Relaxed structures: amorphous SiO2/HfO2 with an oxide layer of 75% Cs and 25% Ca

Each slab has the added oxide between SiO2 below and HfO2 above. Learned potentials melted, quenched and relaxed it. DFT then relaxed only its middle, for up to 12 steps.

A slab (Ca2Cs6Hf24O101Si24), relaxed in r2SCAN:
157
Lattice="10.5 0 0 0 10.5 0 0 0 30" pbc="T T F"
O 1.726 0.815 5.311
O 8.563 4.352 5.365
O 8.873 7.211 5.444
O 9.904 9.843 5.432
O 4.494 1.259 5.51
O 7.326 1.817 5.635
O 9.898 2.016 5.669
O 2.766 3.223 5.692
O 5.592 3.574 5.916
Si 0.227 0.651 5.973
Si 2.967 1.622 6.003
Si 8.208 5.837 6.021
O 6.58 5.995 5.973
Si 8.563 2.838 6.051
Si 5.797 2.002 6.178
O 1.761 5.754 6.197
Si 9.53 8.482 6.26
Si 2.728 4.519 6.646
Si 5.654 4.928 6.782
O 0.451 7.987 6.814
O 4.114 5.325 6.907
Si 1.43 6.865 7.348
O 8.553 8.902 7.473
O 0.432 0.506 7.589
O 2.876 1.287 7.598
O 8.64 5.703 7.592
O 5.712 1.647 7.749
O 8.455 3.114 7.664
O 2.737 7.598 7.978
O 2.188 3.916 8.061
O 6.353 4.644 8.228
Si 7.969 4.474 8.438
Si 1.719 0.686 8.573
O 0.811 6.047 8.6
O 6.681 10.021 8.891
Si 8.082 9.222 8.971
O 2.387 9.802 9.04
Si 6.146 1.018 9.227
Si 1.467 4.768 9.305
Si 2.961 8.355 9.376
O 7.995 7.697 9.629
O 4.525 8.116 9.825
O 1.446 1.431 9.997
O 7.166 2.056 9.989
O 8.092 4.569 9.982
O 9.04 10.014 9.963
O 0.21 4.149 10.101
O 4.944 0.829 10.322
O 2.501 5.195 10.487
O 2.066 7.735 10.576
Cs 5.033 4.03 10.769
Si 9.375 4.457 10.947
Si 8.111 7.233 11.172
Si 5.112 7.791 11.329
Si 1.505 0.537 11.394
O 0.41 9.864 11.397
Si 2.46 6.494 11.549
O 6.528 6.976 11.539
Si 7.707 2.191 11.595
O 9.109 5.953 11.625
O 2.937 10.337 11.587
O 9.143 3.079 11.73
Si 9.245 10.007 11.676
Si 4.514 0.207 11.814
O 8.057 0.648 11.903
O 4.04 6.748 11.992
O 5.253 9.228 12.049
O 8.746 8.436 12.055
O 6.767 2.93 12.606
O 1.13 1.457 12.693
O 1.546 6.326 12.806
O 4.674 1.073 13.102
O 9.65 10.261 13.393
Ca 0.394 8.152 13.586
Si 0.387 0.656 13.984
Cs 3.106 3.191 14.025
Cs 8.53 4.558 14.599
O 1.347 10.058 14.623
Cs 7.224 0.636 14.788
O 10.342 1.847 14.958
O 10.431 7.09 15.448
Cs 3.876 9.792 15.488
O 2.071 2.225 16.828
Hf 10.436 2.038 16.98
Cs 2.347 5.4 16.969
O 8.383 8.985 16.98
Hf 9.628 7.458 17.11
O 8.395 5.942 17.249
O 8.475 1.807 17.283
O 0.006 3.682 18.049
O 2.981 10.195 18.249
O 0.509 0.755 18.476
O 0.732 7.522 18.501
O 6.234 0.305 18.587
O 6.257 7.378 18.632
Hf 2.388 1.754 18.693
Hf 7.418 9.12 18.696
O 6.802 3.825 18.793
Hf 7.585 5.669 19.045
Hf 7.632 1.979 19.076
O 3.537 7.051 19.165
O 2.362 3.719 19.297
Hf 2.41 8.688 19.262
O 8.7 7.666 19.414
O 4.111 1.772 19.639
O 8.545 10.473 19.671
Hf 0.42 3.854 20.041
O 9.306 5.309 20.049
O 9.296 2.37 20.171
Ca 4.781 3.795 20.218
Hf 5.144 0.294 20.341
Hf 5.112 7.451 20.316
Hf 10.259 0.552 20.355
Hf 10.352 7.089 20.353
O 3.839 9.173 20.62
O 1.261 1.954 20.738
O 6.199 5.729 20.714
O 6.417 9.05 20.721
O 0.897 9.083 20.682
O 6.428 1.88 20.817
O 1.194 5.648 20.811
O 5.194 0.325 22.442
O 10.445 0.323 22.436
O 5.197 3.824 22.441
O 10.447 3.824 22.434
O 5.195 7.326 22.441
O 10.445 7.325 22.436
O 2.473 0.325 22.635
O 7.722 0.326 22.638
O 2.476 3.825 22.634
O 7.724 3.825 22.638
O 2.474 7.324 22.635
O 7.722 7.328 22.639
Hf 1.362 2.075 22.919
Hf 6.611 2.076 22.926
Hf 1.363 5.573 22.919
Hf 6.612 5.575 22.925
Hf 1.36 9.074 22.919
Hf 6.609 9.076 22.928
Hf 3.944 0.324 24.026
Hf 9.198 0.324 24.022
Hf 3.947 3.823 24.025
Hf 9.2 3.824 24.022
Hf 3.945 7.323 24.025
Hf 9.198 7.325 24.022
O 2.8 2.075 24.448
O 5.242 2.074 24.398
O 10.493 2.075 24.39
O 2.801 5.574 24.449
O 5.242 5.574 24.395
O 10.494 5.572 24.39
O 2.8 9.075 24.447
O 5.241 9.075 24.4
O 10.493 9.075 24.393
O 8.053 2.076 24.451
O 8.054 5.577 24.45
O 8.053 9.077 24.451

A slab (Ca2Cs6Hf24O101Si24), relaxed in r2SCAN:
157
Lattice="10.5 0 0 0 10.5 0 0 0 30" pbc="T T F"
O 9.453 1.031 5.319
O 2.692 1.472 5.331
O 0.976 9.902 5.311
O 9.105 8.671 5.517
O 3.424 9.337 5.504
O 3.265 4.152 5.553
O 4.354 6.725 5.577
O 8.498 3.562 5.7
Si 9.963 10.041 5.83
O 0.69 3.065 5.949
Si 2.359 10.477 5.926
O 5.934 4.643 5.989
O 8.193 6.123 6.044
Si 9.647 2.476 6.114
Si 2.338 2.895 6.081
Si 4.397 5.188 6.192
Si 4.208 8.184 6.324
Si 7.524 4.675 6.428
O 5.645 8.907 6.602
Si 8.807 7.499 6.65
O 10.143 7.243 7.514
O 9.979 10.101 7.452
O 2.252 0.192 7.558
O 2.799 2.696 7.638
O 9.347 2.107 7.677
O 3.351 7.867 7.677
O 7.481 0.161 7.804
O 3.961 5.355 7.76
O 7.769 8.031 7.757
Si 6.704 9.219 7.787
O 7.533 4.379 8.015
Si 9.003 0.622 8.234
Si 2.952 1.328 8.502
Si 3.072 6.487 8.512
O 1.5 6.109 8.646
O 4.458 0.77 8.766
Si 10.463 6.533 8.926
O 9.586 5.217 9.168
O 6.01 9.248 9.25
Si 8.18 4.511 9.47
O 9.291 0.463 9.789
Si 5.361 0.088 9.888
O 2.27 1.499 9.981
O 8.281 3.025 10.115
O 3.585 6.668 10.073
O 10.177 7.615 10.073
O 4.665 4.07 10.282
O 7.171 5.348 10.427
O 6.363 1.167 10.514
Ca 2.412 4.06 10.566
O 1.812 8.909 10.754
O 4.376 10.054 11.022
Si 5.844 4.638 11.132
Si 7.369 2.236 11.201
Si 0.381 8.32 11.334
Si 9.597 0.526 11.374
O 0.568 4.974 11.377
O 0.388 1.404 11.716
Si 2.008 1.423 11.673
Si 3.851 6.568 11.709
Si 3.09 9.348 11.662
O 9.853 9.491 11.847
O 6.554 3.389 12.025
O 8.338 1.269 12.086
O 5.308 5.912 12.062
O 2.676 2.68 12.297
O 2.736 5.674 12.417
O 3.741 8.058 12.389
O 2.478 0.072 12.529
O 0.647 7.352 12.569
Si 1.031 5.692 12.717
Cs 7.699 7.404 13.602
Cs 5.063 1.558 14.041
O 0.712 5.215 14.163
Cs 0.793 2.112 14.949
O 8.651 1.227 15.389
Cs 3.983 4.971 15.512
Cs 8.893 4.695 15.728
Cs 3.643 8.872 15.704
O 6.379 6.835 16.124
O 6.457 0.142 16.325
O 6.657 2.905 16.326
Si 7.424 1.464 16.374
O 0.892 10.206 16.395
Ca 9.236 9.653 16.552
O 10.142 8.016 17.88
O 7.906 1.351 17.979
O 5.148 5.024 18.001
Hf 6.378 6.859 18.047
O 5.1 8.672 18.035
O 2.537 1.741 18.112
O 0.014 1.819 18.099
O 2.42 5.117 18.135
O 7.676 8.674 18.106
O 10.433 5.034 18.155
O 7.674 5.087 18.19
O 2.3 8.544 18.227
Hf 1.291 0.047 18.265
O 5.332 1.603 18.304
Hf 6.321 3.434 18.447
Hf 6.315 10.266 18.501
Hf 1.077 6.801 18.599
Hf 1.146 3.403 18.684
O 10.146 10.236 19.463
Hf 9.009 8.458 19.642
Hf 3.86 1.598 19.717
Hf 9.107 1.56 19.67
Hf 9.009 5.098 19.706
Hf 3.841 5.152 19.656
O 4.929 6.855 19.72
Hf 3.774 8.575 19.668
O 7.676 3.236 20.025
O 4.932 3.422 19.952
O 4.915 10.293 19.98
O 10.194 3.341 20.073
O 7.696 6.845 20.067
O 10.248 6.791 20.09
O 2.423 10.418 20.093
O 7.687 10.375 20.126
O 2.436 3.349 20.183
O 2.429 6.821 20.165
O 3.582 1.589 21.802
O 8.833 1.588 21.804
O 3.582 5.083 21.8
O 8.831 5.085 21.805
O 3.58 8.588 21.797
O 8.829 8.586 21.803
O 1.054 1.592 21.998
O 6.304 1.584 21.992
O 1.052 5.087 21.996
O 6.303 5.081 21.997
O 1.052 8.588 21.998
O 6.302 8.582 21.994
Hf 2.171 3.339 22.286
Hf 7.421 3.333 22.285
Hf 2.166 6.837 22.282
Hf 7.417 6.833 22.285
Hf 2.168 10.339 22.284
Hf 7.419 10.334 22.285
Hf 4.836 1.583 23.385
Hf 10.085 1.588 23.389
Hf 4.833 5.08 23.386
Hf 10.084 5.085 23.389
Hf 4.831 8.582 23.383
Hf 10.081 8.586 23.388
O 0.733 3.339 23.814
O 3.541 3.337 23.761
O 5.983 3.329 23.811
O 8.79 3.337 23.762
O 0.729 6.835 23.811
O 3.537 6.838 23.753
O 5.978 6.831 23.809
O 8.786 6.839 23.76
O 0.729 10.338 23.809
O 3.538 10.334 23.757
O 5.98 10.333 23.807
O 8.787 10.337 23.76

A slab (Ca2Cs6Hf24O101Si24), relaxed in r2SCAN:
157
Lattice="10.5 0 0 0 10.5 0 0 0 30" pbc="T T F"
O 9.097 1.572 5.194
O 8.231 4.339 5.283
O 7.171 6.848 5.285
O 8.261 9.441 5.34
O 0.413 10.182 5.584
Si 9.341 0.075 5.846
O 3.192 10.084 5.936
Si 8.939 3.014 5.986
O 5.529 4.785 5.955
Si 7.1 5.345 5.965
Si 7.196 8.347 5.972
O 5.653 8.899 5.99
O 5.599 0.946 6.169
O 2.897 3.779 6.408
O 10.487 3.394 6.497
Si 4.717 10.113 6.555
Si 1.708 10.411 6.567
O 1.726 1.472 7.006
O 7.702 2.66 7.01
Si 4.393 4.19 7.013
Si 1.526 3.075 7.071
Si 6.295 1.896 7.307
O 9.164 0.213 7.463
O 7.541 5.536 7.524
O 7.702 8.119 7.502
O 5.116 2.912 7.709
O 1.435 9.415 7.824
O 4.138 5.215 8.246
O 4.487 10.1 8.165
O 6.744 0.899 8.498
Si 7.386 6.855 8.468
O 1.603 3.578 8.604
Si 8.28 0.438 8.784
O 5.848 6.997 8.967
Si 1.532 9.289 9.412
O 9.005 1.713 9.468
Si 4.965 5.765 9.533
O 8.387 6.718 9.716
Si 4.371 10.027 9.775
O 8.18 9.777 9.897
O 0.728 8.027 10.023
O 3.036 9.119 9.982
O 0.858 0.128 10.067
Si 1.28 3.814 10.145
O 5.921 4.609 10.204
O 4.025 0.941 10.52
O 5.631 9.371 10.489
O 10.243 3.642 10.585
O 1.685 5.302 10.575
O 4.028 6.39 10.686
Si 9.21 2.434 10.868
O 2.228 2.804 10.939
Si 7.114 9.63 11.181
Si 8.335 6.861 11.336
O 7.829 3.059 11.423
Si 3.1 1.664 11.623
Si 6.777 4.287 11.562
Si 2.763 5.938 11.585
Si 0.585 7.829 11.634
Si 0.595 0.26 11.666
O 7.502 8.146 11.785
O 9.955 1.393 11.925
O 9.839 6.872 11.932
O 7.634 5.575 11.993
O 7.089 0.22 12.29
O 2.025 0.656 12.344
O 1.971 7.208 12.254
O 0.262 9.297 12.29
O 3.284 4.925 12.717
O 3.911 2.303 12.842
O 5.806 4.006 12.801
Si 4.299 3.804 13.402
Cs 4.822 9.212 13.945
Cs 8.035 1.718 14.591
O 4.21 3.886 14.951
Cs 1.715 1.759 15.377
Cs 6.977 5.351 15.87
O 10.029 3.896 15.972
Cs 2.43 5.937 16.025
O 5.072 7.432 16.252
Cs 5.026 2.005 16.944
O 3.5 9.95 16.956
O 6.635 9.932 17.262
O 7.75 2.884 17.497
Hf 4.917 8.786 17.556
Hf 9.7 3.403 17.739
O 0.865 2.262 18.056
Ca 2.167 9.969 18.946
O 0.709 4.86 19.004
O 3.549 7.891 19.007
Hf 7.509 10.111 19.044
O 8.809 1.302 19.138
O 6.019 4.607 19.097
O 0.86 8.057 19.062
O 8.674 8.45 19.104
O 3.266 1.566 19.198
O 8.686 4.625 19.16
O 3.244 4.796 19.185
Ca 7.293 6.574 19.438
Hf 2.01 3.155 19.482
O 5.976 8.772 19.51
O 6.15 1.111 19.605
Hf 7.209 3.033 19.556
Hf 1.941 6.491 19.605
Hf 9.965 8.336 20.634
O 0.545 10.165 20.613
Hf 4.71 4.789 20.692
Hf 9.849 1.209 20.844
Hf 4.502 1.431 20.773
O 0.499 2.955 20.796
Hf 9.867 4.851 20.799
Hf 4.566 8.12 20.802
O 5.727 6.501 20.98
O 5.738 3.079 21.067
O 0.59 6.508 21.065
O 3.678 10.024 21.107
O 3.216 3.094 21.242
O 8.476 3.067 21.226
O 8.62 6.524 21.201
O 3.201 6.554 21.229
O 8.474 10.074 21.202
O 4.423 1.295 22.883
O 9.675 1.302 22.89
O 4.425 4.799 22.885
O 9.675 4.793 22.89
O 4.424 8.297 22.889
O 9.674 8.297 22.889
O 1.896 1.296 23.079
O 7.147 1.298 23.079
O 1.897 4.798 23.081
O 7.147 4.796 23.083
O 1.896 8.297 23.082
O 7.148 8.296 23.084
Hf 3.011 3.047 23.365
Hf 8.264 3.047 23.375
Hf 3.012 6.548 23.371
Hf 8.261 6.546 23.373
Hf 3.012 10.047 23.369
Hf 8.261 10.048 23.37
Hf 0.427 1.297 24.474
Hf 5.675 1.295 24.469
Hf 0.427 4.796 24.474
Hf 5.675 4.795 24.471
Hf 0.426 8.296 24.473
Hf 5.676 8.296 24.472
O 4.381 3.048 24.838
O 4.381 6.547 24.846
O 9.632 6.548 24.846
O 4.381 10.051 24.844
O 9.632 10.05 24.844
O 1.575 3.046 24.894
O 6.822 3.045 24.897
O 9.632 3.05 24.853
O 1.573 6.547 24.897
O 6.823 6.545 24.897
O 1.573 10.047 24.897
O 6.822 10.046 24.895

A slab (Ca2Cs6Hf24O101Si24), relaxed in r2SCAN:
157
Lattice="10.5 0 0 0 10.5 0 0 0 30" pbc="T T F"
O 8.393 4.509 5.162
O 8.244 7.063 5.152
O 7.973 9.884 5.237
O 0.347 5.81 5.373
O 7.394 2.097 5.504
O 5.726 4.216 5.637
O 3.001 4.612 5.666
Si 9.213 5.822 5.688
O 9.852 1.128 5.84
Si 7.237 3.66 5.941
Si 8.248 0.815 6.013
Si 8.273 8.459 5.994
O 0.649 3.451 6.084
Si 1.443 4.853 6.177
O 4.195 2.248 6.273
Si 4.308 3.884 6.36
O 9.821 8.393 6.43
Si 0.405 1.994 6.721
O 1.873 1.411 6.971
O 1.326 9.439 7.24
O 9.158 5.789 7.315
Si 3.43 1.327 7.361
O 7.431 8.527 7.409
O 3.8 10.243 7.465
O 7.784 0.582 7.567
O 7.485 3.846 7.554
O 1.698 5.361 7.707
Si 0.031 8.687 7.833
O 4.382 4.26 7.964
O 3.086 7.684 8.028
O 10.147 2.132 8.116
Si 2.68 9.255 8.088
Si 8.338 4.94 8.412
Si 7.905 9.722 8.447
Si 1.965 6.646 8.646
O 0.535 7.417 8.703
O 3.798 1.893 8.833
O 9.495 9.501 8.777
Si 4.371 3.329 9.278
O 9.528 4.302 9.323
O 7.301 5.547 9.539
Si 9.865 2.739 9.576
O 2.58 9.569 9.715
O 7.166 9.821 9.822
O 5.843 3.477 9.903
O 2.401 6.262 10.117
O 8.711 1.909 10.392
O 3.288 3.765 10.402
O 0.446 2.564 10.8
Si 6.253 4.813 10.792
O 5.085 6.101 10.786
O 4.972 9.815 10.957
Si 3.424 9.517 11.116
Si 3.552 6.467 11.231
Cs 9.388 7.144 11.175
Si 6.57 9.792 11.332
Si 9.734 1.799 11.727
O 3.359 7.99 11.768
O 7.466 4.739 11.943
Si 3.628 3.908 11.969
O 2.804 0.071 12.188
O 6.8 0.685 12.176
O 5.189 4.043 12.211
O 7.151 8.59 12.159
O 10.061 0.447 12.41
O 3.047 5.415 12.417
O 2.893 2.747 12.838
O 9.236 2.975 12.808
Si 3.155 1.187 13.306
Si 7.912 3.82 13.25
Si 6.366 1.157 13.656
Cs 5.942 6.878 13.735
O 4.715 1.101 13.75
O 6.838 2.718 13.84
Cs 0.695 4.362 14.406
Cs 9.455 9.36 14.405
O 8.257 4.793 14.482
O 2.268 0.995 14.635
O 6.918 0.341 14.921
Cs 4.442 3.968 15.287
Cs 4.625 9.349 16.333
Hf 1.85 1.091 16.595
O 6.056 6.233 16.558
O 0.454 2.478 16.686
Ca 7.857 4.866 16.716
Ca 7.548 1.295 16.826
O 1.232 9.718 16.904
O 3.642 1.738 17.189
O 6.387 3.16 17.335
O 9.126 0.229 17.861
O 9.871 4.811 17.886
Hf 5.423 6.223 18.35
O 3.755 7.381 18.432
O 6.028 0.656 18.537
Hf 4.951 2.463 18.51
Hf 0.064 9.752 18.526
O 4.351 4.481 18.627
O 1.309 1.141 18.679
Hf 0.127 2.921 18.653
O 9.831 7.795 18.757
O 1.541 4.357 19.021
O 7.279 5.586 19.127
Hf 0.268 6.024 19.18
O 6.22 7.957 19.225
O 8.706 2.761 19.257
O 3.066 9.83 19.953
O 3.432 2.552 20.113
Hf 8.06 7.542 20.063
Hf 3.122 4.696 20.242
Hf 4.216 8.244 20.17
Hf 6.858 0.428 20.279
Hf 7.72 4.031 20.32
O 6.215 2.6 20.402
O 8.276 9.578 20.384
Hf 2.135 0.993 20.544
O 0.499 10.036 20.523
O 9.432 5.737 20.565
O 4.625 6.153 20.63
O 1.637 6.304 20.748
O 0.595 2.4 20.801
O 5.533 9.615 21.025
O 7.07 6.893 21.692
O 9.379 7.907 21.884
O 8.736 3.757 22.047
O 3.697 4.333 22.19
O 3.715 0.954 22.349
O 6.328 0.952 22.299
O 9.035 1.056 22.327
O 6.226 4.399 22.308
O 3.765 7.803 22.314
Hf 10.122 9.864 22.264
O 0.943 4.426 22.532
Hf 0.274 6.423 22.515
Hf 5.205 2.68 22.685
Hf 5.311 6.214 22.715
Hf 10.373 2.624 22.792
O 1.015 0.767 22.857
Hf 5.112 9.893 23.028
O 1.037 8.371 23.062
Hf 7.886 7.635 23.387
O 5.91 8.162 23.517
Hf 7.797 4.327 23.71
O 9.19 6.059 23.723
Hf 2.491 4.429 23.835
O 8.625 9.535 23.826
Hf 7.665 1.014 23.863
Hf 2.59 1.15 23.996
Hf 2.731 7.776 23.972
O 3.838 2.75 24.226
O 6.559 2.766 24.193
O 3.916 6.042 24.234
O 6.76 6.001 24.213
O 9.034 2.683 24.345
O 1.462 6.185 24.276
O 1.36 2.759 24.397
O 3.292 9.731 24.42
O 6.049 0.07 24.603

A slab (Ca2Cs6Hf24O101Si24), relaxed in r2SCAN:
157
Lattice="10.5 0 0 0 10.5 0 0 0 30" pbc="T T F"
O 4.413 2.258 5.235
O 3.94 5.146 5.285
O 2.058 3.404 5.424
O 4.41 7.723 5.539
O 5.436 10.142 5.627
O 2.868 0.084 5.696
O 1.858 6.798 5.694
O 9.622 7.086 5.743
Si 3.628 3.621 5.769
O 0.536 1.276 5.933
O 7.02 7.79 5.901
Si 4.308 0.776 5.984
Si 3.434 6.524 6.021
O 0.703 9.109 6.114
Si 5.616 8.594 6.19
O 10.113 3.799 6.265
Si 0.883 2.815 6.353
O 7.891 5.193 6.374
Si 0.564 7.515 6.371
Si 1.424 10.497 6.432
Si 8.194 6.815 6.495
Si 8.693 3.921 7.038
O 8.135 2.381 7.086
O 3.928 3.719 7.358
O 4.317 1.161 7.575
O 3.536 6.479 7.631
O 5.439 8.671 7.807
O 1.507 2.741 7.869
O 0.491 7.145 7.968
O 1.609 0.13 8.054
O 6.822 0.281 8.104
O 8.406 7.182 8.075
Si 4.563 2.6 8.312
Si 7.302 1.797 8.37
O 6.127 2.892 8.41
O 8.848 4.271 8.599
Si 1.221 1.483 8.857
Si 9.74 7.282 9.014
Si 6.03 9.64 8.957
Si 3.941 6.518 9.177
O 10.188 1.411 9.316
O 5.492 6.128 9.504
O 4.103 2.829 9.816
O 4.781 10.242 9.829
O 7.819 1.838 9.891
O 3.63 7.946 9.902
O 2.959 5.518 10.008
O 10.07 8.493 9.958
O 6.987 8.897 10.012
Si 8.868 4.638 10.147
O 9.714 6.013 10.147
O 1.986 1.569 10.296
Si 9.274 1.867 10.56
O 7.358 4.688 10.753
Si 3.991 9.256 10.89
Si 3.173 2.364 11.023
O 9.607 3.428 10.975
Si 6.108 5.693 10.955
Ca 1.431 7.814 10.961
Si 3.179 5.193 11.619
Si 6.729 8.52 11.568
O 2.627 9.572 11.589
O 4.843 5.127 11.822
O 6.82 6.92 11.753
O 9.265 0.913 11.851
O 2.643 3.65 11.852
O 5.191 8.896 11.962
O 4.123 1.53 12.068
O 6.705 1.088 12.498
O 2.346 6.237 12.458
O 7.794 9.249 12.527
Si 8.144 0.318 12.901
Si 5.352 1.679 13.073
Cs 0.064 4.745 13.944
O 8.628 0.445 14.371
Cs 0.587 9.298 14.405
O 5.227 2.265 14.467
O 9.593 6.804 15.528
Cs 6.943 8.273 15.514
Cs 3.107 1.937 16.442
Cs 7.413 1.708 16.609
Cs 3.353 6.97 16.689
O 4.579 9.639 16.847
O 0.781 8.637 17.19
Hf 10.069 7.02 17.347
O 0.981 5.51 17.572
O 8.503 8.158 18
O 1.73 0.964 18.719
Hf 4.598 9.858 18.723
O 6.545 0.232 18.92
O 9.668 3.042 18.937
O 2.861 4.082 18.857
Hf 0.993 9.665 18.921
O 4.217 1.351 19.03
O 9.372 5.616 19.005
O 9.567 0.078 19.124
O 6.275 2.972 19.077
O 6.299 5.437 19.089
Hf 0.825 4.31 19.215
O 2.881 8.886 19.243
Hf 7.951 4.066 19.543
O 5.79 8.308 19.528
Hf 7.902 9.377 19.462
Hf 4.636 4.119 19.656
O 0.384 8.001 19.993
Hf 2.732 1.444 20.521
Hf 6.101 1.439 20.583
Hf 9.84 1.531 20.561
O 1.076 2.723 20.643
Hf 6.285 6.747 20.607
Hf 9.644 6.701 20.706
Ca 2.532 7.216 20.677
O 8.02 7.882 20.833
O 8.032 2.606 20.872
O 0.866 5.46 20.907
O 4.471 5.71 20.948
O 1.021 0.128 21.055
O 4.492 0.108 21.115
O 7.888 0.128 21.134
O 4.441 2.822 21.082
O 7.925 5.337 21.131
O 2.705 1.313 22.742
O 6.206 1.311 22.74
O 9.707 1.311 22.74
O 2.705 6.564 22.75
O 6.205 6.562 22.744
O 9.71 6.56 22.747
O 2.708 4.038 22.942
O 6.206 4.037 22.941
O 9.709 4.035 22.94
O 2.708 9.286 22.939
O 6.208 9.285 22.937
O 9.712 9.284 22.94
Hf 7.959 5.149 23.231
Hf 0.958 5.152 23.234
Hf 4.457 5.152 23.233
Hf 0.959 10.4 23.227
Hf 4.458 10.4 23.225
Hf 7.96 10.399 23.224
Hf 2.707 2.564 24.328
Hf 6.207 2.562 24.326
Hf 9.708 2.562 24.326
Hf 2.708 7.816 24.332
Hf 6.208 7.815 24.329
Hf 9.71 7.814 24.331
O 0.955 1.268 24.699
O 4.46 1.269 24.696
O 7.958 1.27 24.694
O 0.956 6.519 24.708
O 4.463 6.521 24.704
O 7.955 6.521 24.699
O 0.958 3.709 24.756
O 4.457 3.71 24.756
O 7.958 3.71 24.754
O 0.96 8.961 24.755
O 4.457 8.962 24.752
O 7.96 8.962 24.751

A slab (Ca2Cs6Hf24O101Si24), relaxed in r2SCAN:
157
Lattice="10.5 0 0 0 10.5 0 0 0 30" pbc="T T F"
O 0.461 9.756 5.181
O 0.655 1.933 5.286
O 9.621 7.134 5.376
O 3.019 0.403 5.613
O 9.746 4.379 5.68
Si 1.363 0.512 5.79
Si 9.87 8.713 5.874
O 8.379 9.39 5.864
Si 10.28 2.947 6.271
Si 9.252 5.818 6.323
O 5.738 10.232 6.293
O 7.651 5.815 6.729
O 3.642 8.702 6.731
Si 4.124 10.233 6.671
O 8.962 2.128 6.809
O 4.944 6.432 6.807
Si 7.14 9.61 6.921
O 2.16 6.698 7.27
O 0.056 8.493 7.327
O 1.25 0.537 7.406
Si 3.674 7.267 7.442
Si 6.43 6.566 7.521
O 0.745 3.134 7.586
O 6.796 8.162 7.585
O 10.139 5.967 7.68
Si 0.728 7.141 7.922
O 7.773 0.113 8.034
O 4.055 0.388 8.164
Si 8.644 1.46 8.261
Si 0.999 1.764 8.443
O 6.143 5.999 9.043
O 3.961 7.389 9.037
O 10.067 1.298 9.07
O 7.846 2.563 9.091
O 2.28 1.821 9.424
Si 3.078 0.373 9.547
O 0.881 6.998 9.519
Si 5.364 7.269 9.979
O 5.881 8.909 10.097
O 1.835 9.89 10.05
O 6.318 1.241 10.556
Cs 3.227 4.554 10.648
Si 7.526 2.329 10.656
O 4.077 0.232 10.797
O 9.079 6.115 10.866
Si 10.482 6.926 10.882
Si 5.656 10.298 10.938
O 10.218 8.518 11.124
O 7.385 3.828 11.239
O 5.248 6.687 11.411
Si 0.975 9.501 11.412
O 8.67 1.536 11.464
Si 8.476 4.924 11.879
O 1.051 6.394 12
O 9.866 4.095 12.089
O 0.324 0.256 12.202
O 1.963 8.755 12.493
O 5.966 10.128 12.506
Si 9.447 0.954 12.741
O 1.809 2.968 12.704
Si 1.979 7.206 13.116
Si 0.393 3.45 13.171
O 7.768 5.482 13.182
O 3.397 6.641 13.461
Ca 5.768 6.714 13.612
O 8.447 10.463 13.556
O 9.946 2.162 13.718
Cs 3.268 0.527 13.824
Si 6.867 10.035 13.885
O 0.558 4.529 14.416
O 1.075 7.176 14.505
O 6.678 8.584 14.457
Cs 3.539 3.986 14.842
O 6.241 0.687 14.87
Ca 7.877 4.531 15.25
Si 0.493 5.89 15.305
O 5.756 5.546 15.788
O 9.507 6.174 15.814
O 6.302 2.973 16.119
Cs 0.249 1.379 16.413
Si 6.208 1.369 16.396
Cs 8.714 8.748 16.599
O 9.377 3.628 16.727
O 1.244 5.611 16.772
Cs 4.42 8.347 16.913
O 4.771 1.032 17.084
O 7.465 0.782 17.241
Hf 5.766 4.488 17.473
Hf 9.651 5.21 17.701
O 7.628 5.391 17.686
O 3.772 4.441 17.762
O 2.348 1.984 18.623
Hf 2.22 5.291 18.553
O 6.23 2.69 18.81
O 0.011 9.735 18.768
O 9.356 7.043 18.933
O 6.385 7.968 18.926
O 2.682 7.063 19.029
Hf 4.202 1.397 19.095
O 9.646 1.855 19.176
O 0.417 4.54 19.247
Hf 7.72 1.073 19.251
O 5.734 5.213 19.533
Hf 7.484 6.405 19.505
O 3.064 10.219 19.565
O 5.819 0.201 19.714
Hf 1.059 0.762 19.665
O 8.195 9.941 20.266
O 8.184 4.677 20.407
Hf 9.871 8.624 20.393
Hf 9.756 3.339 20.575
Hf 6.233 3.616 20.637
Hf 2.588 8.502 20.593
Hf 6.266 8.983 20.608
O 4.579 2.428 20.862
O 7.848 2.253 21.005
O 0.908 7.375 21.045
O 0.836 2.217 21.092
O 7.887 7.58 21.105
O 4.49 7.97 21.058
O 0.972 9.872 21.069
O 2.694 3.498 22.714
O 6.196 3.499 22.715
O 9.697 3.497 22.717
O 2.697 8.748 22.712
O 9.699 8.75 22.71
O 6.199 8.75 22.711
O 2.696 0.971 22.907
O 6.198 0.973 22.909
O 9.696 0.97 22.91
O 2.697 6.222 22.91
O 6.194 6.221 22.909
O 9.693 6.222 22.911
Hf 0.946 2.085 23.198
Hf 4.447 2.086 23.196
Hf 7.948 2.087 23.2
Hf 0.945 7.335 23.195
Hf 4.446 7.337 23.196
Hf 7.944 7.335 23.197
Hf 2.696 4.749 24.299
Hf 6.194 4.749 24.299
Hf 9.695 4.749 24.301
Hf 2.696 9.999 24.297
Hf 6.197 10 24.297
Hf 9.696 9.997 24.298
O 0.947 0.645 24.724
O 4.446 0.645 24.721
O 7.945 0.646 24.726
O 0.946 3.454 24.671
O 4.445 3.453 24.669
O 7.947 3.455 24.672
O 0.946 5.895 24.722
O 4.445 5.895 24.723
O 7.942 5.895 24.725
O 0.945 8.704 24.666
O 4.448 8.705 24.667
O 7.946 8.704 24.668
